Relaxed point defects in BiOBr (P4/nmm)

Each is one defect in a periodic cell, named by the atoms that it adds and removes. Nearby atoms may have rearranged, and its site needn't be the most stable one. Unless it was free, the lattice is the bulk crystal's, which may come from another functional.

One Br vacancy (Bi16Br15O16, charge +1), loosely relaxed in r2SCAN+rVV10:
47
Lattice="-7.8382 -7.8382 0 7.8382 -7.8382 0 0 -7.8382 8.1608" pbc="T T T"
O 2.956 -10.772 0
Bi 0.983 -14.698 1.221
Bi 0.984 -10.771 1.248
Bi -2.924 -6.86 1.246
Bi 0.985 -6.86 1.217
Bi 4.896 -6.859 1.247
Bi 0.984 -2.948 1.247
Bi -2.932 -10.779 1.286
Bi 4.906 -10.781 1.285
Br -0.956 -16.631 2.805
Br -0.954 -12.766 2.807
Br 2.913 -12.759 2.806
Br -4.897 -12.737 2.779
Br -4.923 -8.809 2.805
Br -0.987 -8.823 2.78
Br 2.942 -8.824 2.778
Br -0.985 -4.896 2.777
Br 0.985 -18.618 5.35
Br -2.941 -14.695 5.348
Br 4.91 -14.698 5.349
Br -2.932 -10.778 5.345
Br 0.987 -10.771 5.351
Br 4.909 -10.776 5.353
Br 0.99 -6.857 5.361
Bi -0.971 -20.589 6.894
Bi -1.031 -16.709 6.936
Bi 2.99 -16.709 6.935
Bi -4.911 -16.645 6.892
Bi -4.911 -12.751 6.892
Bi -1.032 -12.687 6.934
Bi 2.989 -12.69 6.938
Bi -0.973 -8.809 6.892
O 0.981 -20.568 8.144
O 0.98 -16.646 8.121
O -4.887 -14.698 8.147
O -0.968 -14.697 8.129
O 2.938 -14.701 8.13
O 6.855 -14.7 8.145
O 0.98 -12.753 8.119
O 0.98 -8.831 8.143
O -2.944 -20.563 8.156
O -4.881 -18.625 8.159
O -0.988 -18.61 8.159
O -2.934 -16.67 8.157
O 4.893 -16.673 8.157
O -2.935 -12.727 8.156
O -0.987 -10.788 8.16

One Br vacancy (Bi16Br15O16, charge -1), relaxed in r2SCAN+rVV10:
47
Lattice="-7.8382 -7.8382 0 7.8382 -7.8382 0 0 -7.8382 8.1608" pbc="T T T"
O 2.937 -10.844 0.038
O 4.972 -8.797 0.012
O -4.886 -6.863 -0.001
O -0.974 -6.857 0.014
O -2.816 -12.754 0.054
O -4.889 -10.67 0.061
O 2.989 -6.865 0.069
Bi 0.983 -14.704 1.226
Bi -2.977 -10.846 1.191
Bi 1.02 -10.776 1.225
Bi 4.87 -10.711 1.193
Bi -2.948 -6.865 1.243
Bi 4.947 -6.842 1.237
Bi 1.039 -2.947 1.204
Bi 0.945 -6.852 1.297
Br -0.9 -16.621 2.842
Br -4.892 -12.721 2.801
Br -0.959 -8.796 2.802
Br 2.943 -8.835 2.806
Br -0.965 -4.913 2.798
Br -0.882 -12.786 2.867
Br 2.933 -12.763 2.858
Br -4.917 -8.77 2.866
Br -2.911 -14.687 5.347
Br 4.941 -14.692 5.339
Br 1 -6.856 5.348
Br 1.03 -18.571 5.357
Br -2.904 -10.81 5.37
Br 1.012 -10.817 5.352
Br 4.963 -10.721 5.38
Bi 2.605 -13.16 6.588
Bi 2.741 -16.406 6.747
Bi -1.016 -20.565 6.92
Bi -4.903 -16.707 6.912
Bi -1.022 -16.667 6.917
Bi -4.916 -12.707 6.919
Bi -1.032 -12.727 6.924
Bi -1.003 -8.824 6.913
O -0.957 -18.577 8.131
O -2.913 -16.644 8.141
O 6.89 -14.705 8.134
O 0.958 -12.773 8.14
O -0.972 -10.801 8.129
O 0.96 -8.827 8.144
O 0.963 -20.569 8.159
O 0.971 -16.621 8.154
O -2.929 -12.742 8.151

One Bi vacancy (Bi15Br16O16, charge -3), relaxed in r2SCAN+rVV10:
47
Lattice="-7.8382 -7.8382 0 7.8382 -7.8382 0 0 -7.8382 8.1608" pbc="T T T"
O -2.943 -12.714 0.02
O -4.872 -10.783 0.024
O -0.996 -10.768 0.024
O 2.967 -10.77 0.024
O -2.933 -8.837 0.019
O 0.981 -8.826 0.007
O 4.894 -8.839 0.02
O -0.984 -6.858 0.011
O 2.958 -6.858 0.012
O -2.934 -4.879 0.019
O 0.981 -4.89 0.007
O -0.996 -2.947 0.024
Bi 0.987 -10.889 1.242
Bi -3.046 -6.859 1.244
Bi 0.984 -6.858 1.235
Bi 5.013 -6.858 1.245
Bi 0.986 -2.828 1.244
Bi -2.932 -10.777 1.29
Bi 4.905 -10.778 1.29
Br -0.977 -16.655 2.738
Br -0.973 -12.734 2.737
Br 2.936 -12.739 2.74
Br -4.9 -8.814 2.738
Br -4.908 -12.749 2.809
Br -0.964 -8.811 2.808
Br 2.925 -8.807 2.809
Br -0.97 -4.91 2.807
Br 0.986 -18.538 5.313
Br -2.859 -14.697 5.312
Br 4.832 -14.696 5.315
Br 0.989 -10.851 5.311
Br 0.984 -6.858 5.34
Br 0.987 -14.697 5.378
Br -2.934 -10.778 5.367
Br 4.906 -10.773 5.366
Bi -0.99 -16.669 6.945
Bi 2.952 -16.668 6.944
Bi -0.991 -12.724 6.945
Bi 2.952 -12.726 6.945
Bi -0.935 -20.62 6.966
Bi -4.943 -16.612 6.966
Bi -4.944 -12.782 6.966
Bi -0.935 -8.774 6.966
O 0.98 -20.439 8.05
O -4.761 -14.696 8.053
O 6.726 -14.696 8.052
O 0.98 -8.954 8.05

One interstitial O atom (Bi16Br16O17, charge -2), loosely relaxed in r2SCAN+rVV10:
49
Lattice="-7.8382 -7.8382 0 7.8382 -7.8382 0 0 -7.8382 8.1608" pbc="T T T"
O -0.974 -10.792 0.004
O 0.996 -8.835 0.017
O 4.887 -8.828 0.02
O -0.985 -6.846 0.005
O -0.991 -2.941 0.011
O 2.858 -12.89 1.108
Bi 1.182 -14.51 1.196
Bi 1.083 -10.884 1.202
Bi -2.912 -10.751 1.204
Bi 4.878 -10.81 1.219
Bi 0.959 -6.875 1.224
Bi 4.939 -6.858 1.211
Bi -3.065 -6.746 1.189
Bi 0.976 -2.897 1.202
Br -1 -16.671 2.744
Br -0.979 -8.819 2.743
Br -4.905 -12.736 2.775
Br -0.927 -12.747 2.79
Br -4.911 -8.761 2.785
Br 2.928 -8.845 2.805
Br -1.021 -4.907 2.797
Br 2.932 -12.655 3.745
Br 0.981 -18.582 5.328
Br -2.891 -14.713 5.322
Br -2.93 -10.76 5.337
Br 0.939 -6.889 5.317
Br 0.91 -14.787 5.401
Br 4.958 -14.807 5.381
Br 0.839 -10.691 5.39
Br 5.036 -10.665 5.38
Bi -1.046 -20.586 6.832
Bi -4.909 -16.736 6.813
Bi 2.926 -12.755 6.847
Bi -0.987 -16.662 6.942
Bi 2.932 -16.632 6.879
Bi -0.95 -12.745 6.863
Bi -0.963 -8.796 6.935
Bi -4.889 -12.735 7.056
O 0.81 -20.556 7.986
O -4.879 -14.894 7.964
O 2.96 -18.501 8.076
O -2.95 -16.667 8.145
O 2.944 -14.705 8.146
O 6.844 -14.67 8.14
O -2.805 -12.72 8.057
O 0.965 -12.732 8.137
O 4.895 -12.728 8.127
O 2.947 -10.777 8.129
O 0.997 -8.838 8.124

One interstitial O atom (Bi16Br16O17, charge -1, atomic moments summing to 0.8 μB), loosely relaxed in r2SCAN+rVV10:
49
Lattice="-7.8382 -7.8382 0 7.8382 -7.8382 0 0 -7.8382 8.1608" pbc="T T T"
O -0.948 -10.783 0.001
O 2.944 -10.776 0
O 1 -8.829 0.012
O 4.871 -8.824 0.013
Bi 1.115 -14.637 1.218
Bi -2.929 -10.76 1.19
Bi 0.986 -10.774 1.249
Bi -3.088 -6.798 1.225
Bi 0.954 -6.843 1.219
Bi 4.926 -6.85 1.22
Bi 0.975 -2.917 1.184
Bi 4.906 -10.785 1.252
O 2.936 -13.322 1.536
Br -0.998 -16.674 2.754
Br -0.938 -12.752 2.774
Br -4.9 -12.719 2.759
Br -4.894 -8.81 2.758
Br -0.963 -8.845 2.759
Br 2.932 -8.713 2.781
Br -1.02 -4.917 2.774
Br 2.945 -12.174 3.475
Br 1.015 -18.624 5.349
Br -2.897 -14.696 5.31
Br 1.014 -14.712 5.314
Br 4.873 -14.705 5.316
Br -2.968 -10.78 5.343
Br 0.942 -6.861 5.31
Br 0.815 -10.713 5.412
Br 5.079 -10.683 5.4
Bi -4.901 -16.728 6.792
Bi -0.976 -20.597 6.878
Bi 2.938 -16.666 6.909
Bi -0.985 -16.641 6.908
Bi -0.99 -12.763 6.876
Bi 2.936 -12.76 6.886
Bi -0.981 -8.806 6.906
Bi -4.901 -12.735 6.96
O -4.892 -14.854 7.944
O 0.928 -20.583 8.097
O -2.947 -16.699 8.089
O -0.946 -14.689 8.116
O 2.941 -14.676 8.129
O 6.829 -14.689 8.117
O -2.893 -12.743 8.1
O 0.978 -12.724 8.12
O 4.896 -12.721 8.118
O 2.943 -10.785 8.122
O 0.984 -8.859 8.085
O -1.008 -10.78 8.153

One interstitial Br atom (Bi16Br17O16, charge +1), relaxed in r2SCAN+rVV10:
49
Lattice="-7.8382 -7.8382 0 7.8382 -7.8382 0 0 -7.8382 8.1608" pbc="T T T"
O -0.981 -14.7 0.009
O -2.919 -12.744 0.032
O -4.896 -10.755 0.044
O -0.971 -10.809 0.038
O 2.942 -10.807 0.042
O -2.953 -8.817 0.049
O 0.975 -8.844 0.021
O 4.918 -8.818 0.031
O -4.896 -6.862 0.012
O -2.954 -4.908 0.049
O 0.975 -4.88 0.022
O -0.971 -2.915 0.038
Bi 0.977 -14.7 1.196
Bi -2.937 -10.778 1.333
Bi 0.973 -10.763 1.26
Bi 4.899 -10.783 1.333
Bi -2.915 -6.862 1.306
Bi 0.983 -6.862 1.25
Bi 4.879 -6.862 1.289
Bi 0.973 -2.961 1.26
Br -1.115 -16.705 2.711
Br -1.115 -12.698 2.71
Br 3.056 -12.741 2.697
Br -4.781 -8.824 2.697
Br -4.892 -12.742 2.799
Br -0.986 -8.822 2.81
Br 2.944 -8.824 2.8
Br -0.986 -4.907 2.809
Br 0.984 -15.878 4.941
Br 0.983 -13.52 4.94
Br 0.989 -18.722 5.271
Br 0.989 -10.679 5.272
Br -2.889 -14.701 5.376
Br 4.853 -14.7 5.38
Br -2.939 -10.777 5.372
Br 4.898 -10.787 5.372
Br 0.995 -6.863 5.363
Bi -0.998 -20.592 6.932
Bi -4.889 -16.641 6.945
Bi -4.89 -12.76 6.944
Bi -0.998 -8.808 6.932
Bi -1.072 -16.71 7.008
Bi 3.023 -16.726 7.018
Bi -1.072 -12.69 7.009
Bi 3.023 -12.675 7.019
O 0.977 -20.589 8.159
O -6.861 -16.65 8.16
O -0.945 -14.7 8.15
O 2.916 -14.7 8.157

One interstitial Br atom (Bi16Br17O16, charge -1), relaxed in r2SCAN+rVV10:
49
Lattice="-7.8382 -7.8382 0 7.8382 -7.8382 0 0 -7.8382 8.1608" pbc="T T T"
O -0.983 -10.786 -0.001
O -0.984 -2.931 0.002
O -0.849 -14.698 0.086
O 1.055 -12.716 0.092
O -3.017 -8.856 0.102
O -6.784 -8.841 0.091
O -4.877 -6.859 0.068
O -1.123 -6.859 0.064
O -3.019 -4.862 0.105
Bi -2.938 -10.888 1.21
Bi 0.987 -10.671 1.214
Bi 4.899 -10.669 1.213
Bi 0.966 -6.859 1.169
Bi 4.912 -6.859 1.178
Bi 0.986 -3.047 1.213
Bi 1.031 -14.697 1.338
Bi -2.963 -6.86 1.363
Br 2.938 -12.149 2.672
Br -4.899 -9.406 2.668
Br -0.937 -16.643 2.799
Br -4.91 -12.874 2.756
Br -0.939 -12.75 2.798
Br -1.021 -8.84 2.793
Br 2.929 -8.684 2.758
Br -1.022 -4.878 2.793
Br 2.914 -14.699 4.073
Br 0.977 -18.563 5.352
Br -3.06 -14.694 5.397
Br 5.513 -14.698 5.435
Br -2.937 -10.752 5.362
Br 0.975 -10.831 5.356
Br 4.902 -10.804 5.364
Br 1.126 -6.857 5.406
Br 0.426 -14.693 5.534
Bi 2.932 -16.622 6.808
Bi 2.931 -12.774 6.808
Bi -0.874 -20.586 6.944
Bi -1.09 -16.661 6.943
Bi -1.091 -12.733 6.944
Bi -0.874 -8.81 6.944
Bi -4.893 -16.67 6.982
Bi -4.893 -12.724 6.982
O 4.921 -16.571 8.044
O 4.922 -12.824 8.044
O 2.94 -18.479 8.083
O 0.945 -16.587 8.063
O 2.935 -14.697 8.095
O 0.945 -12.806 8.063
O 2.94 -10.915 8.082

One interstitial Br atom (Bi16Br17O16, charge +2, atomic moments summing to 0.8 μB), relaxed in r2SCAN+rVV10:
49
Lattice="-7.8382 -7.8382 0 7.8382 -7.8382 0 0 -7.8382 8.1608" pbc="T T T"
O -0.983 -14.7 0.017
O -2.919 -12.743 0.04
O 0.974 -12.75 0.004
O -4.893 -10.753 0.043
O -0.975 -10.805 0.034
O 2.946 -10.81 0.043
O -6.865 -8.813 0.004
O -2.947 -8.828 0.047
O 0.976 -8.846 0.002
O 4.919 -8.82 0.041
O -4.894 -6.862 0.017
O -2.947 -4.896 0.047
O 0.976 -4.878 0.003
O -0.975 -2.92 0.035
Bi 0.98 -14.7 1.182
Bi 0.981 -6.863 1.249
Bi -2.935 -10.768 1.331
Bi 0.974 -10.75 1.258
Bi 4.903 -10.794 1.331
Bi -2.9 -6.862 1.303
Bi 4.867 -6.862 1.298
Bi 0.974 -2.974 1.258
Br 3.078 -12.72 2.717
Br -4.76 -8.843 2.717
Br -1.139 -16.711 2.773
Br -4.9 -12.747 2.79
Br -1.139 -12.686 2.775
Br -0.982 -8.814 2.805
Br 2.936 -8.816 2.79
Br -0.983 -4.912 2.807
Br 1.004 -15.886 4.9
Br 1.005 -13.518 4.896
Br 0.993 -18.714 5.255
Br 0.99 -10.686 5.254
Br -2.905 -14.7 5.386
Br 4.841 -14.702 5.384
Br -2.955 -10.771 5.388
Br 4.883 -10.791 5.387
Br 0.989 -6.862 5.364
Bi -0.993 -20.598 6.93
Bi -4.894 -16.635 6.937
Bi -4.893 -12.766 6.937
Bi -0.993 -8.803 6.931
Bi -1.078 -16.712 7.003
Bi 3.032 -16.73 7.027
Bi -1.076 -12.689 7.003
Bi 3.03 -12.672 7.026
O -0.948 -14.7 8.137
O 2.921 -14.701 8.142

One interstitial Bi atom (Bi17Br16O16, charge +5), loosely relaxed in r2SCAN+rVV10:
49
Lattice="-7.8382 -7.8382 0 7.8382 -7.8382 0 0 -7.8382 8.1608" pbc="T T T"
O -2.943 -12.737 0.03
Bi 2.925 -12.738 0.025
O -4.894 -10.78 0.029
O -0.978 -10.735 0.041
O -2.905 -8.813 0.035
O 0.942 -8.815 0.034
O 4.934 -8.823 0.035
O -0.977 -6.887 0.037
O 2.945 -6.857 0.029
O 6.861 -6.9 0.04
O 0.983 -4.899 0.02
O -0.978 -2.91 0.037
O 0.942 -0.984 0.036
O 0.845 -12.734 0.231
O 2.947 -10.651 0.224
O -4.893 -6.983 0.224
O -2.826 -4.898 0.195
Bi -2.915 -10.753 1.241
Bi 0.966 -6.876 1.235
Bi 4.925 -6.883 1.24
Bi 0.964 -2.923 1.235
Bi 0.806 -14.881 1.474
Bi 0.805 -10.594 1.474
Bi 5.073 -10.609 1.458
Bi -2.763 -7.026 1.458
Br -4.88 -12.741 2.633
Br -0.998 -12.734 2.841
Br 2.934 -12.736 2.765
Br -4.908 -8.843 2.842
Br 2.929 -8.798 2.843
Br -0.955 -4.898 2.84
Br -0.981 -16.666 2.938
Br -0.982 -8.81 2.939
Br 0.969 -18.604 5.247
Br -2.927 -14.705 5.231
Bi -4.905 -12.737 5.222
Br -2.93 -10.767 5.225
Br 0.965 -6.866 5.25
Br 1.002 -14.686 5.384
Br 4.898 -14.689 5.398
Br 1.002 -10.788 5.386
Br 4.898 -10.786 5.398
Bi 2.945 -12.738 6.872
Bi -1.053 -20.574 6.976
Bi -4.902 -16.728 6.971
Bi -0.986 -16.655 6.953
Bi 2.937 -16.583 6.968
Bi -0.906 -12.735 6.964
Bi -0.986 -8.82 6.953

One interstitial Bi atom (Bi17Br16O16, charge +3), loosely relaxed in r2SCAN+rVV10:
49
Lattice="-7.8382 -7.8382 0 7.8382 -7.8382 0 0 -7.8382 8.1608" pbc="T T T"
O -4.91 -6.856 0.033
Bi 0.805 -14.695 1.039
Bi -2.772 -6.857 1.097
Bi -2.875 -10.856 1.209
Bi 0.936 -10.697 1.204
Bi 4.963 -10.695 1.209
Bi 1.037 -6.857 1.229
Bi 4.859 -6.857 1.188
Bi 0.936 -3.016 1.204
Br -0.966 -16.65 2.733
Br -4.884 -12.837 2.742
Br -0.965 -12.735 2.734
Br 2.953 -8.709 2.745
Br -1.001 -8.815 2.76
Br -0.999 -4.896 2.761
Br 2.96 -12.054 3.01
Br -4.878 -9.494 3.007
Bi 2.902 -14.694 3.576
Br 0.835 -14.693 5.247
Br -2.929 -14.692 5.345
Br 4.973 -14.696 5.293
Br 0.991 -6.855 5.335
Br 0.939 -18.664 5.367
Br -2.883 -10.869 5.369
Br 0.941 -10.726 5.366
Br 4.956 -10.681 5.368
Bi -0.919 -20.488 6.812
Bi -1.044 -16.7 6.848
Bi -1.045 -12.689 6.848
Bi -0.919 -8.903 6.811
Bi -4.899 -16.616 6.891
Bi -4.899 -12.772 6.891
Bi 2.936 -16.753 6.964
Bi 2.936 -12.637 6.965
O 6.84 -14.694 8.022
O 0.963 -20.557 8.125
O -0.975 -18.61 8.093
O 4.896 -16.654 8.084
O -2.92 -16.641 8.147
O 0.982 -16.642 8.106
O -0.967 -14.694 8.113
O 2.94 -14.694 8.082
O -2.921 -12.747 8.147
O 0.982 -12.747 8.106
O 4.896 -12.736 8.084
O -0.975 -10.779 8.094
O 0.963 -8.832 8.124
O -4.893 -18.6 8.158
O 2.945 -18.627 8.158

One interstitial Bi atom (Bi17Br16O16, charge +2, atomic moments summing to 0.7 μB), loosely relaxed in r2SCAN+rVV10:
49
Lattice="-7.8382 -7.8382 0 7.8382 -7.8382 0 0 -7.8382 8.1608" pbc="T T T"
O 1.011 -12.714 0.001
O -6.827 -8.836 0.002
O -2.971 -8.819 0.006
O -2.971 -4.892 0.005
Bi 0.921 -14.694 1.122
Bi -2.877 -6.855 1.143
Bi -2.893 -10.849 1.207
Bi 0.954 -10.689 1.197
Bi 4.944 -10.702 1.207
Bi 0.999 -6.856 1.191
Bi 4.893 -6.856 1.182
Bi 0.954 -3.023 1.198
Br -1.001 -16.693 2.701
Br -4.899 -12.83 2.724
Br -0.999 -12.695 2.706
Br -0.967 -8.847 2.717
Br 2.937 -8.723 2.724
Br -0.965 -4.861 2.72
Br 2.947 -12.16 2.941
Br -4.891 -9.393 2.946
Bi 2.929 -14.696 3.946
Br 0.454 -14.694 5.15
Br 5.389 -14.694 5.195
Br -3.025 -14.694 5.345
Br 1.061 -6.859 5.348
Br 0.93 -18.624 5.369
Br -2.882 -10.816 5.367
Br 0.934 -10.763 5.369
Br 4.956 -10.732 5.368
Bi -0.9 -20.524 6.866
Bi -1.061 -16.688 6.869
Bi 2.945 -16.714 6.93
Bi -4.901 -16.647 6.876
Bi -4.901 -12.743 6.875
Bi -1.06 -12.699 6.868
Bi 2.944 -12.675 6.93
Bi -0.9 -8.865 6.866
O -0.979 -18.61 8.119
O 2.945 -18.576 8.124
O 0.97 -16.624 8.068
O 4.908 -16.631 8.064
O -1.014 -14.694 8.117
O 2.944 -14.694 8.065
O 6.897 -14.694 8.094
O 0.97 -12.764 8.068
O 4.907 -12.757 8.064
O -0.979 -10.779 8.12
O 2.945 -10.813 8.125
O -4.9 -14.694 8.152

O in place of one Br atom (Bi16Br15O17, charge -1), loosely relaxed in r2SCAN+rVV10:
48
Lattice="-7.8382 -7.8382 0 7.8382 -7.8382 0 0 -7.8382 8.1608" pbc="T T T"
O -2.881 -12.754 0.002
O 2.927 -10.825 0.01
O -4.904 -10.711 0.012
O 0.964 -8.815 0.015
O -0.985 -6.855 0.017
O 0.962 -4.902 0.003
O 2.988 -6.857 0.084
Bi 0.977 -14.7 1.198
Bi -2.978 -10.833 1.17
Bi 1.003 -10.785 1.22
Bi 4.859 -10.717 1.182
Bi -2.956 -6.862 1.233
Bi 4.936 -6.85 1.234
Bi 1.014 -2.929 1.208
Bi 0.949 -6.853 1.275
Br -0.912 -16.626 2.812
Br -0.907 -12.773 2.818
Br 2.918 -12.777 2.829
Br -4.897 -12.71 2.795
Br -4.919 -8.778 2.825
Br -0.984 -8.805 2.782
Br 2.939 -8.832 2.804
Br -0.982 -4.907 2.783
Br 0.998 -18.561 5.334
Br -2.898 -14.692 5.326
Br 4.911 -14.697 5.328
Br 1.001 -10.839 5.333
Br 0.989 -6.851 5.338
Br -2.904 -10.822 5.353
Br 4.94 -10.735 5.354
O 1.433 -14.717 6.112
Bi 2.701 -16.405 6.745
Bi 2.669 -13.04 6.708
Bi -1.031 -20.561 6.894
Bi -4.907 -16.698 6.89
Bi -0.992 -16.631 6.904
Bi -4.914 -12.698 6.897
Bi -1.013 -12.745 6.908
Bi -1.027 -8.826 6.893
O 0.956 -20.569 8.129
O -0.971 -18.583 8.115
O -2.923 -16.644 8.118
O -4.894 -14.698 8.136
O 6.87 -14.699 8.119
O -2.933 -12.744 8.128
O -0.98 -10.804 8.119
O 0.955 -8.825 8.122
O 4.943 -16.636 8.158

O in place of one Bi atom (Bi15Br16O17, charge +1), loosely relaxed in r2SCAN+rVV10:
48
Lattice="-7.8382 -7.8382 0 7.8382 -7.8382 0 0 -7.8382 8.1608" pbc="T T T"
O -2.969 -12.726 0.037
O -4.88 -10.82 0.037
O -0.943 -10.828 0.013
O -2.983 -8.778 0.019
O 4.861 -8.848 0.04
O -1.007 -2.977 0.046
O 0.971 -8.804 0.059
O -0.974 -6.862 0.058
O 2.946 -6.866 0.057
O 0.968 -4.893 0.053
O 1.644 -14.029 0.659
Bi -2.943 -10.789 1.311
Bi 4.892 -10.783 1.255
Bi 0.993 -10.737 1.281
Bi -2.902 -6.852 1.285
Bi 5.014 -6.885 1.312
Bi 1.01 -6.826 1.306
Bi 0.959 -2.832 1.309
Br -1.033 -16.726 2.798
Br 2.924 -12.752 2.834
Br -4.895 -12.725 2.839
Br -0.977 -12.713 2.77
Br 2.86 -8.906 2.82
Br -4.879 -8.81 2.758
Br -0.985 -8.806 2.808
Br -1.076 -4.981 2.822
Br 4.846 -14.66 5.336
Br 1.033 -10.819 5.327
Br -2.914 -10.747 5.313
Br 0.957 -18.651 5.372
Br -2.966 -14.721 5.377
Br 0.965 -14.731 5.388
Br 4.872 -10.812 5.371
Br 0.962 -6.874 5.371
Bi -4.705 -12.539 6.608
Bi -1.146 -20.7 6.907
Bi -5.017 -16.828 6.901
Bi -1.006 -16.669 6.965
Bi 2.928 -16.611 6.964
Bi 2.901 -12.777 6.975
Bi -0.939 -12.741 6.963
Bi -0.934 -8.769 7.009
O 1.144 -20.753 8.106
O 2.907 -18.638 8.092
O 6.702 -14.703 8.103
O -5.085 -14.542 8.112
O -2.969 -12.761 8.09
O 0.979 -8.983 8.092

O in place of one Bi atom (Bi15Br16O17, charge -1), loosely relaxed in r2SCAN+rVV10:
48
Lattice="-7.8382 -7.8382 0 7.8382 -7.8382 0 0 -7.8382 8.1608" pbc="T T T"
O -4.889 -10.802 0.025
O -0.923 -10.831 0.033
O -2.998 -8.761 0.027
O 4.863 -8.848 0.039
O 0.981 -4.9 0.046
O 4.873 -4.892 0.02
O -1.006 -2.978 0.043
O 0.987 -8.814 0.071
O -0.974 -6.851 0.077
O 2.949 -6.857 0.05
O 1.465 -14.206 0.484
Bi -2.942 -10.785 1.303
Bi 1.021 -10.829 1.321
Bi 4.897 -10.78 1.287
Bi 5.003 -6.872 1.289
Bi -2.985 -6.821 1.324
Bi 0.997 -6.844 1.301
Bi 0.971 -2.837 1.286
Br -0.968 -12.727 2.749
Br -4.903 -8.795 2.749
Br -1.019 -16.711 2.782
Br -4.889 -12.719 2.838
Br 2.97 -12.713 2.8
Br 2.892 -8.869 2.82
Br -0.991 -8.825 2.799
Br -1.041 -4.946 2.819
Br 4.845 -14.668 5.317
Br -2.919 -10.763 5.341
Br 1.016 -10.829 5.324
Br 0.953 -6.894 5.336
Br 0.976 -18.613 5.394
Br -2.942 -14.707 5.396
Br 0.96 -14.732 5.388
Br 4.9 -10.77 5.421
Bi -4.751 -12.586 6.7
Bi -1.075 -20.682 6.916
Bi -5.009 -16.75 6.919
Bi -0.995 -16.67 7.012
Bi 2.925 -16.619 6.973
Bi 2.919 -12.754 6.961
Bi -0.94 -12.749 6.975
Bi -0.94 -8.776 6.992
O 1.119 -20.726 8.094
O 2.918 -18.639 8.121
O 6.688 -14.705 8.074
O -5.048 -14.547 8.1
O -2.965 -12.764 8.115
O 0.969 -8.986 8.077

O in place of one Bi atom (Bi15Br16O17, charge -3), loosely relaxed in r2SCAN+rVV10:
48
Lattice="-7.8382 -7.8382 0 7.8382 -7.8382 0 0 -7.8382 8.1608" pbc="T T T"
O -1.028 -10.811 0.019
O 0.939 -8.905 0.015
O 0.939 -4.926 0.003
O 2.914 -2.995 0.007
Bi 0.931 -10.951 1.185
Bi 4.91 -10.771 1.194
Bi 0.911 -6.909 1.247
Bi 4.979 -6.88 1.222
Bi 0.946 -2.868 1.213
Bi -2.977 -10.794 1.266
Bi -3.326 -6.808 1.282
O 2.764 -13.306 1.89
Br -1.026 -16.697 2.708
Br -1.003 -12.794 2.717
Br -4.96 -8.853 2.733
Br -4.947 -12.779 2.788
Br -1.002 -8.869 2.768
Br 2.901 -8.809 2.776
Br -0.988 -4.945 2.771
Br 3.305 -12.346 3.37
Br 0.939 -18.569 5.272
Br 4.82 -14.813 5.305
Br -2.882 -14.739 5.28
Br 0.969 -14.738 5.326
Br 0.877 -10.861 5.325
Br -2.98 -10.809 5.344
Br 0.924 -6.889 5.295
Br 4.874 -10.777 5.374
Bi -0.989 -20.669 6.924
Bi -4.986 -16.683 6.914
Bi 2.894 -16.706 6.921
Bi -4.987 -12.795 6.909
Bi -1.037 -12.806 6.93
Bi -0.948 -8.799 6.924
Bi -1.047 -16.653 6.983
Bi 2.882 -12.791 6.968
O -4.835 -14.754 7.931
O 0.921 -20.462 7.96
O 6.697 -14.723 8.027
O 0.954 -8.984 8.03
O 4.858 -16.703 8.139
O -0.977 -14.737 8.144
O -2.976 -12.761 8.14
O -1.027 -10.818 8.14
O 2.927 -18.658 8.152
O -3.009 -16.732 8.15
O 2.9 -14.742 8.157
O 4.847 -12.75 8.159

O in place of one Bi atom (Bi15Br16O17, charge -5), relaxed in r2SCAN+rVV10:
48
Lattice="-7.8382 -7.8382 0 7.8382 -7.8382 0 0 -7.8382 8.1608" pbc="T T T"
O -0.994 -6.848 0.016
O 2.96 -6.848 0.015
Bi -2.961 -10.755 1.218
Bi 4.927 -10.757 1.217
Bi -3.038 -6.851 1.202
Bi 0.979 -6.934 1.246
Bi 4.991 -6.853 1.204
Bi 0.984 -2.784 1.191
Bi 0.99 -12.128 1.764
O 1.018 -14.055 2
Br -0.953 -16.633 2.684
Br -4.916 -8.804 2.686
Br -0.996 -8.823 2.734
Br 2.951 -8.821 2.731
Br -4.99 -12.725 2.803
Br -0.886 -4.882 2.802
Br -1.528 -12.613 3.07
Br 3.513 -12.61 3.09
Br 0.983 -18.455 5.215
Br 0.987 -10.85 5.236
Br 0.982 -6.915 5.234
Br -2.857 -14.764 5.305
Br 4.823 -14.767 5.311
Br 0.987 -14.66 5.334
Br -2.948 -10.669 5.373
Br 4.916 -10.653 5.373
Bi -0.986 -20.554 6.856
Bi -4.938 -16.554 6.921
Bi -0.96 -12.763 6.938
Bi 2.915 -12.764 6.938
Bi -4.9 -12.716 6.852
Bi -0.943 -8.713 6.927
Bi -0.926 -16.751 7.017
Bi 2.88 -16.752 7.018
O 0.976 -20.429 7.738
O -4.723 -14.625 7.977
O 6.686 -14.625 7.987
O 0.981 -8.91 7.998
O -1.105 -18.692 8.137
O 3.066 -18.697 8.14
O 0.979 -16.573 8.138
O 0.978 -12.75 8.141
O -0.96 -10.775 8.106
O 2.928 -10.775 8.108
O -2.957 -16.642 8.159
O 4.912 -16.644 8.158
O -2.882 -12.725 8.155
O 4.838 -12.725 8.153
